Relaxed point defects in CuZn2AlS4 (I-4)

Each is one defect in a periodic cell, named by the atoms that it adds and removes. Nearby atoms may have rearranged, and its site needn't be the most stable one. Unless it was free, the lattice is the bulk crystal's, which may come from another functional.

Cu in place of one S atom (Al6Cu7S23Zn12, charge -3), loosely relaxed in r2SCAN:
48
Lattice="2.6658 -7.9974 -5.3325 2.6658 7.9974 -5.3325 7.9974 -2.6658 5.3325" pbc="T T T"
Cu 5.96 0.546 -9.386
Zn 5.403 -2.573 -7.94
S 3.926 -3.891 -6.796
S 3.928 1.348 -6.565
S 6.815 -1.398 -6.525
Zn 4.255 -6.306 -5.911
Zn 10.65 -0.055 -5.352
Cu 2.667 -2.68 -5.335
Zn 5.362 -0.039 -5.347
Cu 2.662 2.73 -5.279
Cu 7.939 -2.877 -5.197
S 12.197 -3.702 -3.969
S 4.023 -1.395 -3.98
S 6.696 1.39 -4.032
S 4.061 4.003 -3.962
S 6.475 -4.158 -3.888
S 9.338 -1.437 -3.948
Cu 4.865 -5.765 -3.72
Zn 2.673 -5.42 -2.902
Al 5.233 -8.035 -2.818
Zn 7.989 0.006 -2.653
Al 5.387 2.663 -2.682
Zn 7.983 -5.377 -2.604
Al 5.282 -2.733 -2.632
Al 10.733 -2.62 -2.608
Zn 2.673 0.017 -2.617
S 9.347 -9.272 -1.418
S 9.388 -3.954 -1.354
S 1.249 -1.383 -1.397
S 6.615 -1.366 -1.361
S 4.117 1.391 -1.415
S 6.616 -6.767 -1.334
S 3.965 -3.93 -1.281
S 9.376 1.39 -1.343
S 6.672 3.987 -1.33
Cu 5.352 -5.319 -0.094
Zn 2.655 -2.551 0.014
Zn 8.012 -2.642 -0.005
Cu 5.353 0.064 -0.034
Zn 8.146 2.812 0.057
S 9.2 -6.568 1.277
S 6.669 -4.031 1.303
S 4.088 -1.305 1.319
S 9.298 -1.254 1.339
S 6.727 1.383 1.277
Al 7.993 -5.311 2.62
Zn 5.352 -2.636 2.652
Al 7.978 0.073 2.652

Cu in place of one S atom (Al6Cu7S23Zn12, charge +2, atomic moments summing to 0.6 μB), loosely relaxed in r2SCAN:
48
Lattice="2.6658 -7.9974 -5.3325 2.6658 7.9974 -5.3325 7.9974 -2.6658 5.3325" pbc="T T T"
Zn 5.327 -2.699 -7.986
Al 8.022 -0.036 -7.976
Zn 5.22 2.759 -7.948
S 6.695 -1.315 -6.681
S 3.981 1.306 -6.704
S 3.938 -4.04 -6.638
Zn 5.374 -5.311 -5.385
Cu 2.677 -2.656 -5.341
Cu 7.982 -2.704 -5.339
Zn 5.351 0.018 -5.321
Zn 5.245 5.341 -5.264
Zn 10.702 -0.084 -5.241
S 11.982 -3.96 -3.966
S 4.01 -1.351 -4.012
S 9.306 -1.41 -3.989
S 6.643 1.406 -4.008
S 3.987 3.918 -3.988
S 6.615 -3.966 -3.911
Cu 5.126 -5.575 -2.808
Al 10.651 -2.667 -2.666
Al 5.321 -2.546 -2.652
Zn 2.664 0.037 -2.697
Zn 7.982 0.034 -2.677
Al 5.324 2.659 -2.664
Zn 7.965 5.324 -2.695
Zn 8.13 -5.34 -2.628
S 9.344 -9.292 -1.374
S 4.056 -3.942 -1.354
S 1.317 -1.361 -1.377
S 9.384 1.351 -1.364
S 6.68 -6.706 -1.331
S 9.392 -3.952 -1.306
S 6.636 -1.312 -1.328
S 4.036 1.337 -1.328
S 6.614 3.973 -1.345
Cu 10.357 5.042 -0.314
Cu 5.358 -5.352 -0.05
Zn 7.985 -2.65 0.014
Cu 5.343 0.009 0.007
Cu 10.672 -0.022 -0.049
Zn 8.017 2.659 -0.016
S 9.307 -6.599 1.309
S 6.665 -4.04 1.319
S 3.951 -1.268 1.299
S 9.315 -1.272 1.319
S 6.704 1.288 1.326
Al 7.975 -5.322 2.644
Al 8.012 -0.001 2.646

Cu in place of one S atom (Al6Cu7S23Zn12, charge -2, atomic moments summing to 0.5 μB), loosely relaxed in r2SCAN:
48
Lattice="2.6658 -7.9974 -5.3325 2.6658 7.9974 -5.3325 7.9974 -2.6658 5.3325" pbc="T T T"
Al 7.789 0.027 -7.971
Zn 5.409 -2.545 -7.931
S 3.961 -3.868 -6.711
S 6.791 -1.408 -6.452
S 3.963 1.346 -6.549
Zn 4.645 -5.784 -5.343
Zn 5.347 -0.025 -5.287
Zn 10.625 -0.021 -5.324
Cu 2.681 2.713 -5.271
Cu 7.969 -2.856 -5.131
Cu 3.405 -7.392 -4.056
S 6.463 -4.137 -3.977
S 12.197 -3.692 -3.963
S 6.669 1.4 -3.958
S 4.023 -1.38 -3.938
S 9.36 -1.422 -3.93
S 4.056 4.004 -3.938
Zn 3.009 -5.542 -2.711
Zn 7.956 -5.33 -2.669
Al 5.338 -2.721 -2.651
Al 10.741 -2.617 -2.58
Zn 8.003 0 -2.633
Zn 2.749 0.062 -2.581
Al 5.368 2.69 -2.615
S 9.224 -9.237 -1.524
S 1.314 -1.494 -1.467
S 6.601 -6.717 -1.351
S 9.376 -3.961 -1.344
S 4.035 -3.949 -1.284
S 6.619 -1.356 -1.33
S 4.097 1.431 -1.301
S 9.389 1.376 -1.327
S 6.672 4.02 -1.313
Cu 0.575 0.563 -1.06
Cu 5.348 -5.348 -0.025
Cu 10.629 -5.323 0.044
Zn 2.679 -2.602 0.042
Zn 8.024 -2.643 0.018
Cu 5.388 0.077 0.026
Zn 8.165 2.836 0.043
S 9.306 -6.701 1.319
S 6.693 -4.051 1.322
S 3.966 -1.21 1.324
S 6.785 1.41 1.312
S 9.32 -1.257 1.386
Al 8.004 -5.413 2.572
Zn 5.247 -2.655 2.553
Al 8.027 0.098 2.702

Cu in place of one Al atom (Al5Cu7S24Zn12, charge -2), relaxed in r2SCAN:
48
Lattice="2.6658 -7.9974 -5.3325 2.6658 7.9974 -5.3325 7.9974 -2.6658 5.3325" pbc="T T T"
Zn 5.393 -2.705 -8.056
Al 8.002 -0.025 -7.994
Zn 5.34 2.665 -7.969
S 3.97 -4.017 -6.673
S 6.714 -1.323 -6.677
S 3.954 1.309 -6.665
Zn 5.368 -5.398 -5.365
Cu 2.671 -2.67 -5.339
Cu 8.026 -2.665 -5.329
Zn 5.395 0.022 -5.299
Zn 10.667 -0.016 -5.325
Cu 7.998 2.633 -5.344
Zn 5.267 5.297 -5.283
S 4.014 -6.719 -3.965
S 6.625 -3.947 -3.991
S 11.979 -3.942 -3.966
S 4.011 -1.372 -3.993
S 9.36 -1.369 -3.966
S 6.652 1.384 -4.028
S 3.989 3.944 -4.019
Zn 8.005 -5.337 -2.713
Al 5.318 -2.656 -2.669
Al 10.672 -2.657 -2.66
Zn 7.933 0.06 -2.73
Cu 5.328 2.666 -2.662
Al 10.639 2.665 -2.662
Zn 2.696 0.046 -2.6
Zn 7.947 5.282 -2.603
S 9.39 -9.295 -1.352
S 6.647 -6.693 -1.364
S 1.275 -1.36 -1.359
S 9.35 1.355 -1.362
S 4.045 -3.962 -1.337
S 9.364 -3.979 -1.35
S 6.621 -1.357 -1.349
S 4.042 1.328 -1.317
S 6.616 3.995 -1.313
Zn 7.981 -2.66 0.014
Cu 0.002 -0.004 -0.001
Cu 5.302 -0.013 0.002
Cu 10.654 0.028 -0.011
Zn 7.981 2.735 -0.044
S 6.676 -4.049 1.334
S 9.304 -1.285 1.339
S 6.71 1.284 1.319
S 9.306 -6.618 1.351
S 3.974 -1.309 1.357
Al 8.014 0.017 2.661

Cu in place of one Al atom (Al5Cu7S24Zn12, charge -1, atomic moments summing to 0.9 μB), relaxed in r2SCAN:
48
Lattice="2.6658 -7.9974 -5.3325 2.6658 7.9974 -5.3325 7.9974 -2.6658 5.3325" pbc="T T T"
Zn 5.383 -2.72 -8.024
Al 7.998 -0.017 -7.998
Zn 5.335 2.671 -7.974
S 3.968 -4.025 -6.662
S 6.712 -1.321 -6.671
S 3.944 1.31 -6.674
Cu 8.004 2.626 -5.354
Zn 5.354 -5.388 -5.335
Cu 2.671 -2.667 -5.341
Cu 8.024 -2.664 -5.338
Zn 5.362 0.025 -5.309
Zn 10.676 -0.015 -5.323
Zn 5.28 5.299 -5.304
S 4.004 -6.719 -3.964
S 11.995 -3.96 -3.965
S 6.633 -3.947 -3.99
S 4.012 -1.372 -3.998
S 9.352 -1.372 -3.975
S 6.639 1.413 -4.043
S 4.003 3.921 -4.023
Zn 8.005 -5.332 -2.697
Al 5.322 -2.653 -2.674
Al 10.672 -2.67 -2.665
Zn 7.939 0.065 -2.722
Al 10.65 2.669 -2.671
Zn 2.682 0.026 -2.615
Cu 5.327 2.664 -2.64
Zn 7.97 5.299 -2.614
S 6.646 -6.696 -1.358
S 1.273 -1.362 -1.35
S 6.625 -1.344 -1.359
S 9.353 1.357 -1.361
S 9.392 -9.296 -1.349
S 4.052 -3.964 -1.341
S 9.365 -3.976 -1.348
S 4.021 1.324 -1.311
S 6.633 4 -1.309
Zn 7.985 -2.657 0.009
Cu 5.309 -0.01 -0.003
Cu 10.656 0.038 -0.019
Zn 7.987 2.717 -0.019
Cu 10.662 5.328 -0.002
S 9.309 -6.617 1.348
S 6.678 -4.044 1.334
S 9.307 -1.287 1.337
S 6.702 1.286 1.326
S 3.967 -1.309 1.351
Al 8.014 0.013 2.662

Zn in place of one S atom (Al6Cu6S23Zn13, charge +2), loosely relaxed in r2SCAN:
48
Lattice="2.6658 -7.9974 -5.3325 2.6658 7.9974 -5.3325 7.9974 -2.6658 5.3325" pbc="T T T"
Zn 5.36 -2.699 -8.012
Al 8.151 -0.143 -7.831
Zn 5.099 2.911 -7.751
S 3.932 -4.002 -6.667
S 3.97 1.279 -6.669
S 6.704 -1.346 -6.65
Zn 5.528 -5.141 -5.531
Cu 2.689 2.666 -5.353
Cu 7.999 -2.718 -5.295
Cu 2.673 -2.628 -5.347
Zn 5.355 -0.003 -5.289
Zn 10.654 0.01 -5.279
Cu 8.008 2.659 -5.316
Zn 5.342 5.325 -5.289
Zn 3.729 -6.848 -4.118
S 12 -3.951 -3.967
S 4.017 -1.376 -3.996
S 9.341 -1.379 -3.993
S 6.668 1.373 -3.989
S 4.035 3.935 -3.993
S 6.63 -3.973 -3.945
Zn 8.043 -5.349 -2.672
Al 10.64 -2.661 -2.671
Al 5.319 -2.635 -2.658
Zn 2.679 0.026 -2.702
Al 5.371 2.663 -2.674
Zn 8.003 0.006 -2.641
S 9.365 -9.246 -1.357
S 1.334 -1.354 -1.352
S 9.408 1.36 -1.352
S 6.64 -6.659 -1.321
S 4.068 -3.975 -1.314
S 9.377 -3.975 -1.349
S 6.621 -1.347 -1.34
S 4.073 1.334 -1.348
S 6.638 3.986 -1.335
Cu 10.38 5.094 -0.301
Zn 8.01 -2.647 -0.017
Cu 5.369 0.007 0.003
Zn 8.023 2.652 -0.021
S 9.321 -6.579 1.319
S 6.694 -4.026 1.319
S 4.004 -1.269 1.328
S 9.331 -1.279 1.321
S 6.71 1.298 1.323
Al 8.027 0.011 2.619
Al 7.983 -5.303 2.652
Zn 5.346 -2.693 2.655

Zn in place of one S atom (Al6Cu6S23Zn13, charge -2), relaxed in r2SCAN:
48
Lattice="2.6658 -7.9974 -5.3325 2.6658 7.9974 -5.3325 7.9974 -2.6658 5.3325" pbc="T T T"
Zn 5.419 -2.501 -7.976
Al 7.968 -0.168 -7.958
S 3.937 -3.786 -6.753
S 3.923 1.34 -6.549
S 6.791 -1.44 -6.439
Zn 4.868 -5.538 -5.498
Zn 5.358 0.007 -5.317
Cu 2.675 2.714 -5.255
Zn 10.653 0.003 -5.244
Cu 7.968 -2.867 -5.112
S 6.453 -4.155 -3.971
S 12.093 -3.763 -3.966
S 6.688 1.406 -3.976
Zn 3.786 -6.958 -3.898
S 4.031 -1.355 -3.944
S 9.347 -1.413 -3.925
S 4.068 4.007 -3.937
Zn 2.742 -5.255 -2.79
Al 5.317 -2.718 -2.653
Al 10.633 2.68 -2.661
Zn 7.927 -5.381 -2.64
Al 10.713 -2.631 -2.582
Zn 8.006 0.013 -2.632
Zn 2.742 0.062 -2.577
Al 5.402 2.698 -2.636
Zn 8.026 5.305 -2.628
S 9.315 -9.244 -1.374
S 9.326 -3.956 -1.357
S 1.318 -1.425 -1.364
S 6.617 -6.761 -1.298
S 4.027 -3.927 -1.273
S 6.623 -1.36 -1.35
S 4.154 1.416 -1.33
S 9.373 1.382 -1.296
S 6.675 3.991 -1.272
Cu 0.722 0.685 -0.879
Cu 5.356 -5.332 -0.034
Cu 10.63 -5.244 0.03
Zn 8.012 -2.631 0.029
Cu 5.384 0.032 0.021
Zn 2.724 -2.599 0.078
Zn 8.105 2.767 0.121
S 9.234 -6.523 1.329
S 6.682 -4.029 1.349
S 4.115 -1.329 1.383
S 9.317 -1.258 1.4
S 6.735 1.338 1.353
Al 8.035 0.077 2.742

Zn in place of one S atom (Al6Cu6S23Zn13, charge -4), relaxed in r2SCAN:
48
Lattice="2.6658 -7.9974 -5.3325 2.6658 7.9974 -5.3325 7.9974 -2.6658 5.3325" pbc="T T T"
Zn 5.326 -2.65 -7.981
S 3.981 -3.993 -6.706
S 6.743 -1.354 -6.696
S 3.925 1.298 -6.64
Cu 8.049 -2.645 -5.412
Zn 5.342 -0.062 -5.439
Cu 2.711 -2.716 -5.291
Zn 3.575 -6.882 -4.474
Zn 5.338 -5.458 -4.532
S 6.656 1.37 -4.072
S 11.845 -4.046 -4.018
S 4.067 -1.37 -3.95
S 9.408 -1.372 -4.009
S 4.015 3.954 -4.045
S 6.854 -3.782 -3.838
Al 5.123 -7.607 -2.855
Zn 3.346 -5.442 -2.716
Zn 8.013 0.001 -2.731
Al 5.304 2.615 -2.737
Al 5.395 -2.614 -2.606
Al 10.701 -2.641 -2.645
Zn 2.713 0.041 -2.593
Zn 8.025 -5.336 -2.546
S 9.26 -9.347 -1.47
S 1.257 -1.41 -1.443
S 4.068 1.415 -1.362
S 9.36 1.352 -1.379
S 6.607 3.921 -1.401
S 6.706 -6.699 -1.273
S 9.44 -3.951 -1.282
S 6.683 -1.264 -1.301
S 4.135 -3.775 -1.183
Cu 10.321 5.002 -0.308
Zn 8.111 -7.964 0.026
Cu 5.377 -5.335 -0.042
Zn 8.03 -2.642 0.012
Cu 5.26 -0.005 -0.003
Cu 10.631 -0.034 -0.01
Zn 7.908 2.583 -0.017
Zn 2.631 -2.524 0.059
S 6.685 -4.021 1.321
S 9.328 -6.617 1.393
S 9.3 -1.278 1.394
S 3.925 -1.232 1.385
S 6.635 1.249 1.373
Al 7.993 -5.358 2.581
Zn 5.222 -2.664 2.555
Al 8.006 0.026 2.737

Zn in place of one S atom (Al6Cu6S23Zn13, charge -1, atomic moments summing to 0.6 μB), relaxed in r2SCAN:
48
Lattice="2.6658 -7.9974 -5.3325 2.6658 7.9974 -5.3325 7.9974 -2.6658 5.3325" pbc="T T T"
Zn 5.378 -2.504 -8.005
Al 7.983 -0.029 -7.824
Zn 5.292 2.643 -7.822
S 3.944 -3.834 -6.78
S 6.766 -1.41 -6.487
S 3.869 1.3 -6.514
Zn 5.03 -5.572 -5.652
Zn 5.348 -0.021 -5.294
Zn 10.69 -0.022 -5.204
Cu 2.642 2.738 -5.236
Cu 7.955 -2.848 -5.145
S 6.454 -4.165 -4.004
S 12.081 -3.762 -4.001
S 4.028 -1.404 -3.966
S 6.686 1.389 -3.991
S 4.054 4.019 -3.954
Zn 3.877 -6.77 -3.913
S 9.335 -1.422 -3.921
Zn 7.951 -5.355 -2.664
Al 5.317 -2.745 -2.666
Al 5.408 2.716 -2.678
Al 10.661 2.676 -2.651
Al 10.687 -2.675 -2.602
Zn 2.739 0.029 -2.637
Zn 7.999 0.007 -2.624
S 9.326 -9.222 -1.394
S 1.334 -1.387 -1.354
S 6.615 -1.389 -1.353
S 4.174 1.375 -1.399
S 9.342 -3.991 -1.332
S 9.378 1.384 -1.307
S 6.657 4.017 -1.308
S 6.692 -6.711 -1.236
S 4.044 -3.953 -1.245
Cu 0.693 0.689 -0.796
Cu 5.381 -5.325 0.012
Cu 10.633 -5.331 0.033
Zn 8.013 -2.648 0.025
Cu 5.372 0.004 0.011
Zn 2.724 -2.592 0.077
Zn 8.095 2.785 0.063
S 6.711 1.362 1.297
S 9.313 -6.612 1.416
S 6.699 -4.019 1.375
S 9.302 -1.261 1.398
S 4.017 -1.235 1.402
Zn 5.329 -2.641 2.669
Al 7.991 0.103 2.672

Zn in place of one S atom (Al6Cu6S23Zn13, charge -3, atomic moments summing to 0.5 μB), loosely relaxed in r2SCAN:
48
Lattice="2.6658 -7.9974 -5.3325 2.6658 7.9974 -5.3325 7.9974 -2.6658 5.3325" pbc="T T T"
Al 7.929 -0.032 -8.015
Zn 5.418 -2.5 -7.944
S 3.976 -3.798 -6.69
S 4.009 1.357 -6.613
S 6.832 -1.4 -6.459
Cu 2.676 -2.555 -5.278
Zn 5.366 0.001 -5.331
Zn 10.671 0.002 -5.297
Cu 2.713 2.671 -5.296
Zn 4.613 -5.588 -5.159
Cu 8.038 -2.792 -5.13
Zn 3.467 -7.314 -3.967
S 12.014 -3.862 -3.974
S 6.685 1.412 -3.97
S 6.584 -4.03 -3.918
S 9.398 -1.381 -3.915
S 4.057 -1.323 -3.9
S 4.049 3.993 -3.931
Zn 3.054 -5.198 -3.04
Al 10.631 2.641 -2.7
Zn 7.951 5.284 -2.698
Zn 7.97 -5.339 -2.627
Al 5.38 -2.672 -2.622
Al 10.749 -2.626 -2.58
Zn 8.013 0.01 -2.639
Al 5.368 2.676 -2.614
Zn 2.759 0.102 -2.505
S 9.23 -9.28 -1.453
S 1.296 -1.461 -1.417
S 6.626 -6.721 -1.309
S 4.054 -3.893 -1.279
S 9.363 -3.918 -1.32
S 6.648 -1.312 -1.296
S 9.378 1.363 -1.307
S 4.124 1.462 -1.255
S 6.667 3.972 -1.285
Cu 0.648 0.656 -0.973
Cu 5.347 -5.322 -0.043
Cu 5.36 0.049 0.048
Zn 2.669 -2.605 0.056
Zn 8.043 -2.597 0.058
Zn 8.039 2.689 0.116
S 9.249 -6.541 1.293
S 6.692 -4.026 1.329
S 4.036 -1.308 1.355
S 9.357 -1.24 1.418
S 6.735 1.288 1.413
Al 8.079 0.054 2.821

Zn in place of one Al atom (Al5Cu6S24Zn13, charge -1), relaxed in r2SCAN:
48
Lattice="2.6658 -7.9974 -5.3325 2.6658 7.9974 -5.3325 7.9974 -2.6658 5.3325" pbc="T T T"
Zn 5.362 -2.688 -8.023
Al 7.999 -0.015 -7.997
Zn 5.335 2.667 -7.975
S 3.965 -4.022 -6.67
S 6.705 -1.313 -6.675
S 3.952 1.309 -6.669
Zn 5.35 -5.37 -5.34
Cu 8.007 -2.657 -5.331
Zn 5.355 0.012 -5.31
Zn 10.666 -0.01 -5.32
Zn 5.29 5.321 -5.315
S 4.013 -6.716 -3.973
S 11.978 -3.951 -3.977
S 6.634 -3.947 -3.992
S 4.016 -1.385 -3.997
S 9.353 -1.374 -3.974
S 6.674 1.358 -4.031
S 3.975 3.97 -4.036
Zn 8.003 -5.332 -2.691
Al 5.326 -2.661 -2.667
Al 10.668 -2.663 -2.665
Zn 7.97 0.03 -2.687
Zn 5.322 2.668 -2.665
Al 10.65 2.665 -2.668
Zn 2.681 0.014 -2.643
Zn 7.988 5.316 -2.63
S 6.64 -6.694 -1.357
S 1.277 -1.352 -1.358
S 9.361 1.362 -1.352
S 9.391 -9.294 -1.343
S 4.043 -3.965 -1.337
S 9.368 -3.975 -1.347
S 6.622 -1.358 -1.343
S 4.015 1.306 -1.304
S 6.644 4.02 -1.309
Cu 5.34 -5.348 -0.018
Cu 10.663 -5.337 -0.009
Zn 7.985 -2.666 0.013
Cu 0.002 -0.004 0
Cu 5.322 -0.018 0.009
Cu 10.649 0.008 -0.019
Zn 7.985 2.704 -0.022
S 9.309 -6.619 1.348
S 6.678 -4.051 1.337
S 9.307 -1.287 1.339
S 6.7 1.286 1.327
S 3.974 -1.306 1.351
Al 8.009 0.012 2.661

Al in place of one S atom (Al7Cu6S23Zn12, charge +1), relaxed in r2SCAN:
48
Lattice="2.6658 -7.9974 -5.3325 2.6658 7.9974 -5.3325 7.9974 -2.6658 5.3325" pbc="T T T"
Zn 5.447 -2.594 -7.99
Al 7.984 -0.108 -7.74
Zn 5.082 2.963 -7.678
S 3.918 -3.855 -6.812
S 4.022 1.267 -6.629
S 6.761 -1.472 -6.447
Zn 5.155 -5.248 -5.507
Cu 2.679 -2.62 -5.341
Zn 10.673 0.021 -5.258
Cu 2.749 2.692 -5.34
Cu 8.043 2.667 -5.276
Cu 8.064 -2.832 -5.158
Zn 5.405 -0.044 -5.246
Al 3.968 -6.885 -4.133
S 6.554 -4.064 -3.962
S 12.097 -3.843 -3.99
S 4.018 -1.379 -3.964
S 6.681 1.393 -3.952
S 4.078 3.982 -3.978
S 9.38 -1.383 -3.95
Zn 7.991 -5.355 -2.65
Al 5.349 -2.665 -2.666
Zn 2.725 0.077 -2.684
Al 10.683 -2.654 -2.644
Zn 8.021 0.013 -2.63
Al 5.384 2.696 -2.633
S 9.35 -9.185 -1.405
S 9.375 -3.959 -1.351
S 6.665 -6.677 -1.253
S 4.093 -3.965 -1.274
S 1.369 -1.322 -1.341
S 6.622 -1.341 -1.335
S 4.051 1.417 -1.333
S 9.439 1.381 -1.331
S 6.694 4.004 -1.316
Zn 8.028 -2.624 -0.002
Cu 5.34 0.032 -0.018
Zn 8.075 2.701 0.017
Zn 2.739 -2.613 0.085
S 9.351 -1.242 1.321
S 6.698 1.346 1.288
S 9.34 -6.558 1.356
S 6.713 -3.992 1.353
S 4 -1.21 1.387
Zn 5.328 -2.628 2.642
Al 8.024 0.08 2.588
Al 8.005 -5.271 2.67
Cu 7.801 -2.763 5.004

Al in place of one S atom (Al7Cu6S23Zn12, charge +3), relaxed in r2SCAN:
48
Lattice="2.6658 -7.9974 -5.3325 2.6658 7.9974 -5.3325 7.9974 -2.6658 5.3325" pbc="T T T"
Al 5.622 0.324 -8.417
Zn 5.37 -2.834 -8.014
S 4.063 1.244 -6.802
S 3.931 -4.01 -6.662
S 6.695 -1.342 -6.703
Zn 5.618 -5.062 -5.614
Cu 2.694 -2.611 -5.361
Cu 8.007 -2.775 -5.284
Cu 2.687 2.713 -5.337
Zn 5.392 -0.042 -5.192
S 9.326 -1.363 -4.054
S 4.005 -1.376 -3.988
S 6.704 1.4 -4.023
S 4.085 3.937 -4.046
S 6.628 -3.975 -3.939
S 12.025 -3.917 -3.935
Zn 8.052 -5.344 -2.681
Al 10.521 -2.662 -2.694
Al 5.34 -2.615 -2.658
Zn 2.687 0.047 -2.679
Zn 8.011 0.014 -2.683
Al 5.397 2.665 -2.699
Al 5.478 -8.034 -2.621
Zn 2.48 -4.92 -2.496
S 9.392 -9.24 -1.362
S 6.644 -6.636 -1.352
S 1.331 -1.327 -1.353
S 6.647 -1.315 -1.362
S 9.451 1.344 -1.398
S 4.11 1.352 -1.362
S 6.653 4.014 -1.368
S 9.361 -3.969 -1.335
S 4.098 -3.948 -1.305
Zn 7.972 2.568 -0.162
Cu 10.465 5.181 -0.237
Zn 7.993 -7.973 -0.012
Cu 5.381 -5.317 -0.002
Zn 2.707 -2.612 0.016
Zn 7.992 -2.624 -0.015
Cu 5.418 0.045 -0.006
S 9.294 -6.538 1.265
S 6.689 -3.995 1.315
S 9.37 -1.277 1.291
S 4.038 -1.233 1.299
S 6.754 1.327 1.322
Al 7.996 -5.257 2.625
Zn 5.369 -2.631 2.638
Al 8.054 -0.003 2.605

Al in place of one S atom (Al7Cu6S23Zn12, charge -1), relaxed in r2SCAN:
48
Lattice="2.6658 -7.9974 -5.3325 2.6658 7.9974 -5.3325 7.9974 -2.6658 5.3325" pbc="T T T"
Zn 5.441 -2.579 -7.988
Al 7.989 -0.1 -7.974
Zn 5.223 2.589 -7.994
S 3.965 -3.885 -6.792
S 6.783 -1.415 -6.52
S 3.853 1.308 -6.499
Zn 5.169 -5.492 -5.573
Zn 5.362 -0.023 -5.334
Zn 10.65 0.069 -5.25
Cu 8.008 -2.795 -5.184
Cu 2.618 2.733 -5.23
Al 3.86 -6.744 -4.062
S 6.543 -4.091 -4.012
S 12.061 -3.838 -3.978
S 4.036 -1.404 -3.994
S 9.369 -1.385 -3.952
S 6.705 1.385 -4.018
S 4.07 3.996 -3.986
Zn 7.949 -5.36 -2.666
Al 5.322 -2.737 -2.684
Zn 2.724 0.018 -2.685
Al 5.415 2.689 -2.706
Al 10.683 -2.622 -2.599
Zn 8.003 0.006 -2.639
S 9.33 -9.187 -1.37
S 9.361 -3.992 -1.368
S 1.341 -1.352 -1.357
S 6.624 -1.387 -1.366
S 4.154 1.356 -1.442
S 6.632 -6.714 -1.319
S 4.01 -3.976 -1.339
S 9.391 1.389 -1.322
S 6.661 3.997 -1.32
Cu 10.44 5.195 -0.356
Cu 5.356 -5.305 -0.049
Cu 10.665 -5.326 -0.011
Zn 8.018 -2.664 -0.005
Zn 2.752 -2.633 0.029
Cu 5.359 -0.002 -0.024
Zn 8.049 2.716 0.034
S 6.684 -4.023 1.34
S 6.697 1.325 1.3
S 9.268 -6.528 1.361
S 4.086 -1.323 1.359
S 9.285 -1.284 1.386
Al 7.989 -5.291 2.661
Zn 5.362 -2.666 2.676
Al 8.012 0.079 2.65

Al in place of one S atom (Al7Cu6S23Zn12, charge -3), loosely relaxed in r2SCAN:
48
Lattice="2.6658 -7.9974 -5.3325 2.6658 7.9974 -5.3325 7.9974 -2.6658 5.3325" pbc="T T T"
Zn 5.363 -2.576 -7.97
S 4.005 -3.943 -6.703
S 6.777 -1.352 -6.597
S 3.925 1.318 -6.565
Zn 5.366 -0.026 -5.362
Cu 2.716 -2.664 -5.302
Cu 8.084 -2.658 -5.312
Cu 2.647 2.687 -5.285
Zn 5.323 -5.385 -5.003
Al 3.722 -6.858 -4.256
S 11.88 -4.005 -3.999
S 9.428 -1.35 -3.969
S 6.69 1.403 -4.03
S 4.036 4 -3.997
S 6.765 -3.845 -3.89
S 4.061 -1.352 -3.931
Al 5.247 -7.817 -2.72
Zn 3.022 -5.364 -2.654
Zn 8.042 0.028 -2.688
Al 5.35 2.669 -2.711
Zn 8 -5.317 -2.581
Al 5.392 -2.618 -2.608
Al 10.725 -2.626 -2.621
Zn 2.713 0.057 -2.574
S 9.284 -9.307 -1.434
S 1.264 -1.367 -1.402
S 4.121 1.42 -1.36
S 6.637 3.963 -1.364
S 6.695 -6.68 -1.265
S 9.42 -3.941 -1.301
S 6.692 -1.277 -1.308
S 9.374 1.382 -1.334
S 4.099 -3.808 -1.221
Cu 10.412 5.146 -0.211
Zn 8.105 -7.954 0.046
Cu 5.378 -5.297 -0.032
Zn 8.047 -2.629 0.027
Cu 5.309 0 0.005
Zn 7.93 2.62 0.03
Zn 2.652 -2.517 0.058
S 6.707 -4.012 1.332
S 9.322 -6.557 1.38
S 4 -1.262 1.387
S 9.314 -1.256 1.414
S 6.654 1.264 1.389
Al 8.002 -5.323 2.628
Zn 5.296 -2.669 2.601
Al 8.02 0.043 2.75

Al in place of one S atom (Al7Cu6S23Zn12, charge +2, atomic moments summing to 0.5 μB), relaxed in r2SCAN:
48
Lattice="2.6658 -7.9974 -5.3325 2.6658 7.9974 -5.3325 7.9974 -2.6658 5.3325" pbc="T T T"
Al 5.756 0.715 -8.855
Zn 5.422 -2.732 -7.952
Al 8.015 -0.159 -7.908
S 3.926 -3.991 -6.674
S 4.103 1.268 -6.744
S 6.766 -1.467 -6.531
Zn 5.569 -5.066 -5.583
Cu 2.694 -2.591 -5.358
Cu 2.76 2.65 -5.369
Zn 5.411 -0.047 -5.262
Zn 10.614 0.033 -5.336
Cu 8.06 -2.813 -5.195
S 4.024 -1.369 -3.98
S 9.373 -1.373 -3.984
S 6.698 1.379 -3.986
S 4.067 3.932 -3.996
S 6.619 -4.013 -3.901
S 12.1 -3.863 -3.921
Zn 2.57 -4.967 -2.733
Zn 2.696 0.04 -2.683
Al 5.398 2.657 -2.671
Zn 8.023 -5.392 -2.637
Al 5.336 -2.624 -2.641
Al 10.621 -2.635 -2.622
Zn 8.027 0.014 -2.643
S 9.337 -9.211 -1.412
S 6.572 -6.695 -1.364
S 1.327 -1.344 -1.369
S 9.466 1.349 -1.355
S 4.05 -3.959 -1.34
S 9.363 -3.966 -1.35
S 6.639 -1.322 -1.339
S 4.087 1.354 -1.335
S 6.673 3.981 -1.329
Cu 10.371 5.142 -0.399
Zn 8.052 2.625 -0.08
Cu 5.335 -5.328 -0.018
Zn 2.684 -2.657 0.024
Zn 8.001 -2.635 -0.002
Cu 5.398 0.035 0.018
S 9.221 -6.477 1.228
S 6.654 -3.994 1.309
S 3.999 -1.258 1.305
S 9.373 -1.275 1.3
S 6.754 1.338 1.322
Al 7.959 -5.258 2.627
Zn 5.31 -2.648 2.625
Al 8.055 0.012 2.598
